Relaxed structures from a DFT study of these cases:
- N on O's site near the interface of amorphous Al2O3 on amorphous InGaZnO4
- N on O's site with added H near the interface of amorphous Al2O3 on amorphous InGaZnO4

They can include metastable forms and reference structures, such as a clean host or a free molecule. Learned potentials proposed many of the starting structures, and made any amorphous part.

A periodic cell (Al52Ga20HIn20NO157Zn20, charge +2), relaxed in HSE06:
271
Lattice="11 0 0 0 11 0 0 0 25.6374" pbc="T T T"
Ga 8.301 3.724 0.312
O 7.585 9.447 0.267
O 0.256 9.905 0.274
In 2.597 3.947 0.487
Zn 6.888 0.212 0.599
Zn 3.526 0.532 0.633
O 5.697 7.204 0.681
Ga 5.7 5.304 1.046
O 8.998 5.301 1.072
In 10.959 6.116 1.098
In 3.561 7.493 1.091
O 1.385 7.701 1.138
In 9.417 9.053 1.09
O 5.867 3.186 1.172
O 3.853 5.376 1.317
O 3.08 2.196 1.609
O 9.082 2.654 1.626
Zn 10.995 2.881 1.642
O 3.358 9.804 1.566
O 0.404 0.946 1.775
Zn 1.486 9.635 1.832
O 0.919 4.488 2.195
O 5.865 0.225 2.33
O 9.746 7.493 2.545
Ga 5.856 2.053 2.55
O 8.883 10.467 2.625
O 6.419 5.532 2.829
Zn 8.522 5.744 2.927
O 4.3 7.719 3.099
Ga 10.442 0.253 3.161
Ga 2.908 2.003 3.402
In 4.369 9.876 3.398
Zn 8.873 2.791 3.53
O 0.521 9.702 3.566
O 7.179 1.99 3.834
O 1.212 6.723 3.832
O 4.658 2.635 3.866
Zn 5.018 4.643 3.937
Ga 10.873 7.945 3.938
Ga 1.42 4.859 3.953
O 3.039 0.342 4.119
In 6.108 7.3 4.117
In 7.462 10.869 4.224
O 1.703 2.965 4.337
O 9.309 4.484 4.272
Zn 3.021 7.11 4.497
O 6.045 9.369 4.535
O 10.133 1.397 4.573
O 3.258 5.136 4.592
O 7.957 6.895 4.933
Zn 1.799 10.205 5.037
O 3.125 8.846 5.298
Ga 5.783 2.371 5.48
O 6.188 4.186 5.499
Zn 0.165 2.853 5.634
O 8.778 10.043 5.667
O 10.642 8.025 5.765
O 0.853 4.771 5.857
In 8.187 4.974 5.903
O 6.776 0.95 6.038
O 5.172 6.767 5.967
In 2.82 3.964 6.339
O 4.218 2.31 6.577
In 8.572 8.167 6.579
In 9.842 0.479 6.66
Zn 0.172 6.275 6.745
O 0.87 10.601 6.733
In 4.592 8.541 6.769
Zn 2.833 0.908 7.12
O 9.832 2.54 7.142
O 1.561 2.443 7.179
Zn 5.615 5.353 7.296
O 9.293 6.239 7.318
Ga 0.487 8.875 7.267
O 4.344 10.54 7.351
O 1.558 7.462 7.614
O 6.817 8.78 7.647
O 7.415 4.371 7.771
In 6.559 10.909 7.774
O 3.99 4.476 8.008
O 8.568 0.403 8.387
O 10.027 8.854 8.399
In 8.127 2.566 8.523
Ga 4.444 2.703 8.531
O 6.102 1.888 8.693
In 0.298 2.965 8.801
O 4.203 8.352 8.869
Zn 8.472 5.518 8.993
O 3.38 1.137 9.138
O 5.948 6.133 9.176
Ga 4.081 10.238 9.221
Zn 2.329 7.383 9.331
O 0.144 1.031 9.598
In 6.329 8.142 9.641
O 9.491 3.846 9.65
O 5.853 10.348 9.853
Ga 9.994 7.933 10.022
O 1.631 3.907 10.068
O 8.295 7.109 10.176
Zn 1.832 0.557 10.263
Ga 4.742 5.297 10.26
In 9.453 0.203 10.406
O 4.546 3.44 10.367
O 0.475 6.944 10.384
O 2.683 9.805 10.495
Zn 6.095 1.335 10.594
O 8.002 1.714 10.614
O 3.233 6.382 10.657
Ga 2.92 3.141 11.216
O 9.774 9.354 11.244
In 1.157 5.384 11.602
In 9.071 3.084 11.695
N 3.319 9.356 11.735
O 2.241 1.56 11.851
O 5.438 5.93 11.937
Ga 4.209 7.505 11.881
Zn 7.504 6.413 11.97
O 5.901 8.461 11.981
O 5.235 1.228 12.265
O 10.963 3.566 12.341
O 10.016 1.022 12.432
Zn 4.993 10.324 12.383
O 8.155 4.708 12.482
O 2.784 4.353 12.566
Ga 0.655 1.778 12.707
Ga 9.77 8.974 13.059
O 8.28 7.836 13.226
Ga 2.252 9.061 13.308
Zn 4.376 4.959 13.414
O 3.329 7.388 13.468
O 0.515 8.342 13.474
H 2.351 0.446 13.646
O 0.372 5.664 13.565
Ga 5.965 2.05 13.7
O 7.83 2.237 13.741
Ga 6.654 8.471 13.802
O 1.611 10.867 13.877
O 5.882 3.858 13.977
Al 7.722 4.138 14.099
O 6.209 10.223 14.081
Al 0 4.06 14.199
O 0.701 2.394 14.395
O 9.516 10.033 14.539
Al 0.565 6.985 14.645
In 9.317 1.132 14.804
O 9.365 3.846 14.918
O 7.428 5.647 15.062
O 3.063 9.235 15.064
O 5.707 7.648 15.247
O 4.124 5.715 15.335
Al 3.635 7.52 15.306
O 5.32 1.493 15.375
O 1.956 6.765 15.639
O 10.152 7.275 15.629
Al 6.164 10.963 15.69
O 3.04 3.405 15.78
Al 1.966 10.423 15.752
Al 5.806 5.75 15.864
O 0.681 4.309 15.965
Al 9.795 9.03 16.008
Al 1.356 2.538 16.087
Al 2.45 5.064 16.057
Al 8.584 6.542 16.114
O 7.813 0.357 16.213
O 2.221 1.032 16.297
O 8.152 8.327 16.341
Al 4.569 2.796 16.408
O 0.426 9.703 16.364
O 10.467 1.909 16.535
Al 9.697 3.569 16.735
O 5.713 4.149 16.781
O 5.488 9.784 16.802
Al 6.491 8.273 16.952
O 8.881 5.169 17.226
O 8.014 2.834 17.289
O 3.912 7.679 17.277
O 6.656 6.443 17.375
O 2.686 10.166 17.626
Al 7.229 4.356 17.665
Al 7.87 1.163 17.794
O 2.468 5.239 17.826
O 4.266 1.973 17.921
Al 4.152 9.32 17.855
O 1.505 2.627 18.034
Al 2.603 1.097 18.143
Al 0.927 9.601 18.094
Al 2.702 6.89 18.345
O 10.293 3.55 18.509
O 6.45 0.551 18.643
Al 10.855 1.815 18.641
O 1.349 7.97 18.552
O 10.174 9.125 18.592
Al 1.13 4.336 18.671
O 6.706 8.53 18.725
O 0.867 0.239 18.813
O 9.297 0.832 18.769
O 0.095 5.776 18.908
Al 9.431 5.088 19.235
Al 7.181 6.824 19.18
O 8.92 6.871 19.336
Al 10.676 7.468 19.297
O 7.433 4.786 19.358
Al 5.093 1.54 19.467
O 4.506 9.366 19.63
Al 9.447 10.326 19.674
Al 6.343 9.994 19.809
O 3.317 0.904 19.86
O 3.435 6.748 19.945
O 0.442 1.941 20.428
O 1.871 4.258 20.351
O 5.924 6.419 20.372
O 5.966 2.827 20.453
O 7.96 10.196 20.514
Al 0.948 0.221 20.716
Al 4.811 7.787 20.749
Al 6.13 4.649 20.812
O 5.534 0.381 20.876
O 2.044 9.78 20.853
Al 3.728 10.504 20.939
O 9.75 4.736 20.952
O 0.092 7.498 21.019
Al 2.933 5.494 21.076
O 10.42 10.399 21.09
Al 1.286 3.009 21.48
O 6.162 8.819 21.452
O 4.361 4.595 21.655
Al 6.585 1.681 21.813
Al 0.037 5.799 21.824
Al 1.645 8.19 21.788
O 3.587 8.236 22.022
Al 7.57 9.627 22.137
O 8.252 2.354 22.248
O 1.8 6.291 22.164
O 7.175 4.866 22.316
Al 8.863 4.208 22.401
O 0.972 0.505 22.522
O 2.679 2.47 22.508
O 0.41 3.973 22.635
O 3.838 10.942 22.749
Al 4.135 3.376 22.92
Al 10.591 10.258 22.875
O 6.971 0.115 22.998
O 9.039 9.083 22.986
O 5.599 2.402 23.125
O 9.772 5.948 23.102
Al 2.441 0.862 23.302
O 0.756 8.886 23.288
O 5.03 6.46 23.646
Al 4.136 7.919 23.649
Al 6.577 5.767 23.724
Al 5.33 10.836 23.706
Al 9.27 7.474 23.765
Al 8.696 1.723 23.859
O 9.981 0.524 24.191
O 9.305 3.535 24.209
O 7.577 7.17 24.207
O 5.362 9.139 24.249
Al 0.095 3.899 24.33
O 4.066 3.479 24.687
O 2.822 8.051 24.784
O 2.109 0.516 24.954
Al 5.712 2.638 25.015
Al 1.039 8.409 25.019
O 6.694 4.613 25.114
O 5.184 0.805 25.206
O 7.499 1.944 25.171
O 1.018 5.097 25.208
O 10.268 7.666 25.23
Al 6.548 8.22 25.204
O 0.55 2.55 25.36
Al 0.414 0.73 25.517

A periodic cell (Al52Ga20HIn20NO157Zn20, charge +1, net moment 1 μB), relaxed in HSE06:
271
Lattice="11 0 0 0 11 0 0 0 25.6374" pbc="T T T"
O 7.576 9.464 0.221
O 0.26 9.905 0.227
Ga 8.306 3.746 0.3
In 2.59 3.951 0.491
Zn 6.914 0.227 0.648
O 5.698 7.195 0.632
Zn 3.54 0.549 0.665
In 9.407 9.07 1.038
Ga 5.692 5.311 1.054
O 8.993 5.315 1.074
In 10.962 6.128 1.136
In 3.582 7.519 1.052
O 1.396 7.709 1.111
O 5.846 3.224 1.164
O 3.842 5.397 1.291
O 3.065 2.206 1.643
O 9.087 2.672 1.608
Zn 10.996 2.884 1.611
O 3.34 9.827 1.6
O 0.399 0.953 1.724
Zn 1.463 9.643 1.809
O 0.931 4.469 2.177
O 5.831 0.284 2.337
O 9.662 7.528 2.505
O 8.812 10.556 2.485
Ga 5.817 2.108 2.554
O 6.393 5.569 2.842
Zn 8.459 5.79 2.921
Ga 10.376 0.287 3.076
O 4.308 7.711 3.057
Ga 2.858 2.017 3.44
Zn 8.865 2.854 3.511
O 0.418 9.72 3.482
In 4.277 9.888 3.471
O 1.072 6.706 3.699
O 7.165 2.071 3.814
O 4.614 2.673 3.87
Ga 10.755 7.968 3.928
Zn 5.003 4.68 3.953
Ga 1.364 4.867 3.958
In 7.387 10.908 4.116
O 2.928 0.365 4.196
Zn 2.892 7.11 4.227
In 6.038 7.329 4.244
O 9.335 4.54 4.257
O 1.656 3.01 4.363
O 6.03 9.386 4.426
O 10.132 1.445 4.486
O 3.227 5.183 4.565
O 7.914 6.897 4.974
Zn 1.6 10.155 5.025
O 2.968 8.815 5.106
Ga 5.748 2.42 5.468
O 6.188 4.229 5.511
O 8.745 10.08 5.509
Zn 0.146 2.965 5.656
O 10.635 8.123 5.721
O 6.608 0.895 5.927
O 0.879 4.92 5.893
In 8.266 5.007 5.936
O 5.096 6.835 6.096
In 2.813 4.064 6.377
In 9.805 0.533 6.48
In 8.656 8.223 6.525
O 4.177 2.36 6.564
Zn 0.28 6.557 6.689
O 0.863 10.732 6.743
In 3.921 8.306 6.87
Zn 2.777 0.959 6.99
O 9.763 2.603 7.032
O 1.528 2.553 7.177
O 4.209 10.404 7.212
Zn 5.669 5.38 7.33
O 9.394 6.32 7.353
O 1.749 7.7 7.605
In 6.441 10.816 7.634
O 7.455 4.416 7.765
O 7.082 8.807 7.793
O 4.029 4.509 8.033
Ga 0.875 9.323 7.963
O 8.479 0.415 8.143
In 8.12 2.551 8.506
Ga 4.446 2.698 8.518
O 6.114 1.872 8.644
O 10.195 9.075 8.692
In 0.237 3.057 8.767
O 3.363 1.166 9.038
Zn 8.556 5.518 8.994
O 4.194 8.336 8.974
Ga 3.934 10.262 9.07
O 5.975 6.104 9.256
O 2.042 9.816 9.387
O 10.958 1.135 9.521
Zn 2.322 7.421 9.476
O 9.45 3.807 9.637
In 6.278 8.136 9.602
O 5.715 10.36 9.766
Zn 1.689 0.644 10.025
O 1.661 3.896 10.016
In 9.408 10.908 9.982
O 8.369 7.051 10.233
Ga 10.032 7.896 10.159
Ga 4.759 5.209 10.278
O 4.519 3.373 10.358
O 0.543 6.909 10.395
Zn 6.164 1.233 10.539
O 8.116 1.477 10.576
O 3.324 6.388 10.732
H 2.707 9.624 11.072
Ga 2.864 3.025 11.187
O 9.775 9.36 11.321
In 1.121 5.277 11.612
O 2.191 1.398 11.706
In 9.203 2.798 11.752
O 5.522 5.739 12.023
Zn 7.64 6.234 11.967
O 5.752 8.44 11.984
N 3.179 9.742 11.975
Ga 4.359 7.185 12.078
O 5.311 1.212 12.235
O 10.958 3.632 12.286
O 8.154 4.483 12.421
Zn 5.013 10.336 12.415
O 2.829 4.275 12.505
O 10.14 1.048 12.79
Ga 0.955 1.261 13.071
Ga 9.758 8.944 13.117
O 8.249 7.771 13.179
Zn 4.35 4.689 13.502
O 3.283 7.464 13.469
O 0.487 8.248 13.476
Ga 2.168 9.119 13.466
O 0.525 5.605 13.631
Ga 5.995 1.972 13.719
O 7.832 2.149 13.786
Ga 6.659 8.423 13.793
O 1.445 10.769 14.033
O 5.91 3.77 14.066
Al 0.062 3.975 14.085
Al 7.777 4.036 14.083
O 6.229 10.177 14.08
O 1.044 2.53 14.344
O 9.46 9.913 14.616
Al 0.584 6.935 14.688
In 9.335 1.036 14.809
O 9.445 3.796 14.867
O 7.465 5.576 15.037
O 5.719 7.603 15.23
O 3.062 9.218 15.161
O 4.137 5.695 15.305
Al 3.646 7.506 15.338
O 5.328 1.425 15.396
O 1.98 6.751 15.693
O 10.169 7.212 15.667
Al 6.187 10.908 15.7
O 3.1 3.408 15.837
Al 5.832 5.677 15.832
Al 1.932 10.445 15.755
Al 1.419 2.526 16.098
O 0.682 4.269 16.079
Al 2.454 5.043 16.092
Al 8.592 6.483 16.115
Al 9.812 8.962 16.083
O 7.828 0.288 16.235
O 2.273 1.018 16.351
Al 4.607 2.742 16.434
O 8.162 8.255 16.371
O 0.433 9.663 16.424
O 10.542 1.867 16.457
Al 9.812 3.553 16.68
O 5.744 4.1 16.792
O 5.51 9.734 16.807
Al 6.497 8.214 16.957
O 8.069 2.778 17.248
O 8.912 5.112 17.213
O 3.948 7.647 17.297
O 6.672 6.39 17.353
Al 7.279 4.284 17.643
O 2.703 10.149 17.698
Al 7.896 1.126 17.789
O 2.511 5.217 17.857
Al 4.168 9.298 17.859
O 4.298 1.936 17.955
O 1.535 2.589 18.076
Al 0.961 9.572 18.132
Al 2.632 1.064 18.178
Al 2.73 6.869 18.36
O 10.313 3.502 18.502
O 1.367 7.932 18.578
O 10.184 9.083 18.608
O 6.478 0.516 18.653
Al 10.887 1.788 18.667
Al 1.15 4.307 18.652
O 6.72 8.478 18.73
O 0.869 0.211 18.849
O 9.327 0.804 18.761
O 0.108 5.737 18.9
Al 9.451 5.035 19.221
Al 7.197 6.768 19.159
O 7.452 4.731 19.341
O 8.933 6.818 19.323
Al 10.684 7.424 19.294
Al 5.117 1.496 19.49
O 4.536 9.338 19.635
Al 9.472 10.302 19.678
Al 6.369 9.955 19.806
O 3.337 0.872 19.899
O 3.466 6.73 19.958
O 1.879 4.249 20.351
O 5.946 6.377 20.36
O 0.449 1.921 20.46
O 5.984 2.792 20.464
O 7.982 10.167 20.514
Al 0.963 0.203 20.737
Al 4.847 7.757 20.747
Al 6.145 4.613 20.801
O 2.043 9.752 20.849
O 5.565 0.342 20.889
O 9.765 4.7 20.948
O 0.094 7.464 21.017
Al 3.74 10.448 20.958
Al 2.951 5.473 21.074
O 10.429 10.387 21.104
Al 1.303 3.004 21.483
O 6.196 8.778 21.456
O 4.374 4.564 21.647
Al 6.599 1.654 21.821
Al 0.056 5.771 21.819
Al 1.649 8.169 21.776
O 3.611 8.265 21.998
Al 7.585 9.614 22.141
O 1.827 6.288 22.159
O 8.258 2.342 22.251
O 7.181 4.849 22.308
Al 8.865 4.196 22.395
O 0.993 0.468 22.544
O 2.687 2.453 22.508
O 0.447 3.987 22.636
O 3.856 10.932 22.759
Al 4.143 3.355 22.919
Al 10.598 10.24 22.883
O 6.991 0.104 23.007
O 9.053 9.072 22.992
O 5.603 2.378 23.13
O 9.782 5.93 23.09
Al 2.462 0.851 23.31
O 0.758 8.856 23.274
O 5.034 6.465 23.588
Al 4.149 7.931 23.624
Al 6.576 5.764 23.707
Al 5.347 10.847 23.724
Al 9.282 7.457 23.755
Al 8.699 1.722 23.865
O 9.986 0.526 24.184
O 9.315 3.536 24.198
O 7.584 7.164 24.184
O 5.368 9.14 24.236
Al 0.102 3.924 24.325
O 4.065 3.474 24.683
O 2.835 8.064 24.758
O 2.137 0.525 24.966
Al 5.716 2.643 25.019
Al 1.043 8.394 25.004
O 6.695 4.617 25.099
O 5.195 0.81 25.224
O 7.503 1.958 25.175
O 1.009 5.12 25.216
O 10.272 7.655 25.219
Al 6.558 8.222 25.178
O 0.573 2.561 25.328
Al 0.43 0.737 25.49

A periodic cell (Al52Ga20HIn20NO157Zn20, charge +1, net moment 1 μB), relaxed in HSE06:
271
Lattice="11 0 0 0 11 0 0 0 25.6374" pbc="T T T"
O 7.576 9.465 0.223
O 0.259 9.907 0.234
Ga 8.302 3.753 0.306
In 2.587 3.95 0.497
Zn 6.914 0.23 0.649
O 5.693 7.195 0.634
Zn 3.537 0.549 0.667
In 9.406 9.07 1.047
Ga 5.687 5.312 1.063
O 8.987 5.323 1.08
In 10.959 6.129 1.148
In 3.574 7.518 1.059
O 1.39 7.71 1.116
O 5.843 3.224 1.169
O 3.837 5.397 1.291
O 3.062 2.207 1.645
O 9.08 2.677 1.612
Zn 10.99 2.884 1.617
O 3.339 9.818 1.589
O 0.395 0.954 1.731
Zn 1.462 9.643 1.82
O 0.925 4.466 2.189
O 5.83 0.287 2.332
O 9.667 7.531 2.517
O 8.814 10.561 2.485
Ga 5.816 2.109 2.562
O 6.383 5.567 2.851
Zn 8.452 5.797 2.93
Ga 10.378 0.285 3.089
O 4.294 7.705 3.065
Ga 2.855 2.014 3.442
Zn 8.861 2.852 3.517
O 0.421 9.72 3.496
In 4.273 9.878 3.466
O 1.073 6.702 3.715
O 7.163 2.066 3.824
O 4.611 2.666 3.881
Ga 10.76 7.969 3.944
Zn 4.998 4.675 3.968
Ga 1.357 4.861 3.974
In 7.384 10.906 4.116
O 2.921 0.349 4.161
O 9.324 4.541 4.259
Zn 2.892 7.107 4.258
In 6.025 7.329 4.257
O 1.655 2.999 4.379
O 6.029 9.385 4.413
O 10.126 1.447 4.496
O 3.219 5.173 4.577
O 7.906 6.897 4.978
Zn 1.616 10.165 5.04
O 2.975 8.817 5.13
Ga 5.736 2.406 5.486
O 6.175 4.218 5.527
O 8.751 10.065 5.49
Zn 0.159 2.941 5.689
O 10.639 8.114 5.74
O 6.609 0.883 5.94
O 0.871 4.902 5.907
In 8.262 5.012 5.938
O 5.074 6.832 6.096
In 2.808 4.043 6.387
In 9.788 0.513 6.479
In 8.657 8.22 6.532
O 4.166 2.333 6.582
Zn 0.288 6.545 6.715
O 0.848 10.734 6.751
In 3.897 8.287 6.915
Zn 2.778 0.931 7.088
O 9.794 2.567 7.079
O 1.538 2.531 7.217
Zn 5.66 5.375 7.326
O 4.18 10.387 7.284
O 9.392 6.314 7.36
O 1.747 7.694 7.624
In 6.415 10.811 7.654
O 7.469 4.398 7.761
O 7.083 8.809 7.781
Ga 0.854 9.308 7.945
O 4.022 4.495 8.036
O 8.489 0.404 8.164
In 8.112 2.539 8.5
Ga 4.446 2.693 8.531
O 6.107 1.866 8.634
O 10.182 9.076 8.696
In 0.253 3.002 8.816
Zn 8.548 5.513 8.996
O 4.233 8.301 9.01
O 3.375 1.153 9.124
O 5.979 6.103 9.217
Ga 3.934 10.201 9.164
O 2.03 9.763 9.384
Zn 2.278 7.568 9.572
In 6.341 8.132 9.614
O 0.001 1.14 9.711
O 9.448 3.797 9.662
O 5.739 10.36 9.771
In 9.398 10.931 10.022
Zn 1.733 0.516 10.147
O 1.664 3.86 10.063
O 8.349 7.058 10.222
Ga 10.013 7.9 10.163
Ga 4.728 5.268 10.251
O 4.564 3.409 10.36
O 0.508 6.909 10.424
Zn 6.13 1.224 10.536
O 8.072 1.502 10.563
O 3.231 6.347 10.713
Ga 2.943 3.021 11.185
O 9.753 9.36 11.329
In 1.217 5.298 11.601
In 9.095 2.875 11.718
O 2.208 1.429 11.769
Ga 4.269 7.449 11.901
O 5.939 8.434 11.944
N 3.412 9.321 11.883
O 5.459 5.882 11.951
Zn 7.543 6.304 11.959
O 5.263 1.227 12.234
O 10.976 3.517 12.321
O 8.166 4.572 12.434
Zn 5.006 10.333 12.409
O 2.828 4.229 12.55
O 10.022 1.036 12.726
Ga 0.698 1.734 12.75
Ga 9.768 8.958 13.121
O 8.304 7.761 13.242
Zn 4.378 4.905 13.403
Ga 2.268 9.053 13.355
O 3.356 7.344 13.481
O 0.538 8.321 13.497
O 0.453 5.626 13.566
H 2.379 0.424 13.72
Ga 5.946 2.045 13.691
O 7.793 2.2 13.766
Ga 6.677 8.425 13.767
O 1.633 10.852 13.942
O 5.886 3.849 14.015
Al 7.758 4.074 14.078
O 6.24 10.179 14.067
Al 0.06 4.021 14.174
O 0.964 2.489 14.36
Al 0.603 6.951 14.648
O 9.512 9.951 14.621
In 9.316 1.071 14.787
O 9.422 3.795 14.881
O 7.475 5.587 15.051
O 3.087 9.193 15.105
O 5.742 7.602 15.231
O 4.146 5.681 15.346
Al 3.673 7.484 15.322
O 5.31 1.447 15.364
O 10.195 7.222 15.645
O 1.987 6.737 15.656
Al 6.181 10.927 15.669
O 3.079 3.391 15.838
Al 5.841 5.677 15.833
Al 1.999 10.391 15.791
O 0.684 4.286 16.021
Al 1.408 2.514 16.092
Al 2.475 5.04 16.082
Al 8.621 6.493 16.099
Al 9.835 8.967 16.073
O 7.816 0.327 16.211
O 2.267 1.002 16.327
Al 4.6 2.752 16.422
O 8.19 8.259 16.378
O 0.469 9.659 16.395
O 10.528 1.876 16.478
Al 9.773 3.545 16.7
O 5.752 4.092 16.782
O 5.519 9.745 16.789
Al 6.512 8.219 16.936
O 8.918 5.128 17.216
O 8.067 2.796 17.27
O 3.945 7.649 17.289
O 6.668 6.388 17.363
Al 7.273 4.311 17.648
O 2.719 10.134 17.658
Al 7.893 1.133 17.783
O 2.496 5.219 17.848
O 4.299 1.934 17.939
Al 4.193 9.291 17.856
O 1.534 2.595 18.054
Al 0.966 9.571 18.121
Al 2.635 1.071 18.163
Al 2.732 6.869 18.354
O 10.32 3.512 18.502
O 6.48 0.52 18.649
Al 10.886 1.788 18.644
O 1.369 7.935 18.57
O 10.191 9.092 18.584
O 9.328 0.8 18.749
Al 1.147 4.309 18.662
O 6.714 8.488 18.715
O 0.888 0.213 18.826
O 0.108 5.744 18.905
Al 9.448 5.048 19.225
Al 7.195 6.781 19.157
O 7.457 4.742 19.347
O 8.933 6.833 19.327
Al 10.686 7.431 19.292
Al 5.12 1.502 19.48
O 4.534 9.341 19.632
Al 9.47 10.301 19.668
Al 6.368 9.959 19.803
O 3.338 0.873 19.881
O 3.463 6.729 19.954
O 0.455 1.921 20.44
O 1.88 4.244 20.351
O 5.945 6.384 20.358
O 5.984 2.797 20.459
O 7.983 10.166 20.508
Al 0.967 0.205 20.724
Al 4.842 7.759 20.749
Al 6.146 4.62 20.803
O 2.049 9.757 20.842
O 5.561 0.347 20.881
O 9.764 4.706 20.95
O 0.097 7.474 21.014
Al 3.744 10.458 20.953
Al 2.949 5.474 21.074
O 10.435 10.385 21.088
O 6.193 8.784 21.448
Al 1.297 3 21.482
O 4.373 4.567 21.646
Al 6.596 1.659 21.822
Al 0.053 5.779 21.819
Al 1.651 8.175 21.778
O 3.607 8.26 22.001
Al 7.582 9.616 22.138
O 1.821 6.288 22.156
O 8.258 2.345 22.252
O 7.18 4.854 22.31
Al 8.865 4.201 22.398
O 0.992 0.478 22.53
O 2.686 2.455 22.504
O 0.44 3.983 22.637
O 3.854 10.935 22.754
Al 4.141 3.359 22.921
Al 10.598 10.246 22.875
O 6.982 0.104 23
O 9.053 9.077 22.985
O 5.602 2.385 23.129
O 9.78 5.938 23.09
Al 2.458 0.854 23.307
O 0.759 8.865 23.273
O 5.032 6.463 23.586
Al 4.144 7.927 23.628
Al 6.574 5.766 23.712
Al 5.342 10.845 23.725
Al 9.279 7.463 23.758
Al 8.701 1.729 23.868
O 9.987 0.53 24.178
O 9.312 3.543 24.201
O 7.58 7.169 24.184
O 5.364 9.139 24.236
Al 0.1 3.923 24.329
O 4.061 3.474 24.684
O 2.828 8.058 24.76
O 2.133 0.526 24.962
Al 5.713 2.644 25.021
Al 1.039 8.397 25.008
O 6.692 4.62 25.104
O 5.19 0.812 25.221
O 7.5 1.959 25.175
O 1.003 5.119 25.223
O 10.268 7.66 25.221
Al 6.554 8.224 25.183
O 0.566 2.56 25.333
Al 0.428 0.737 25.496
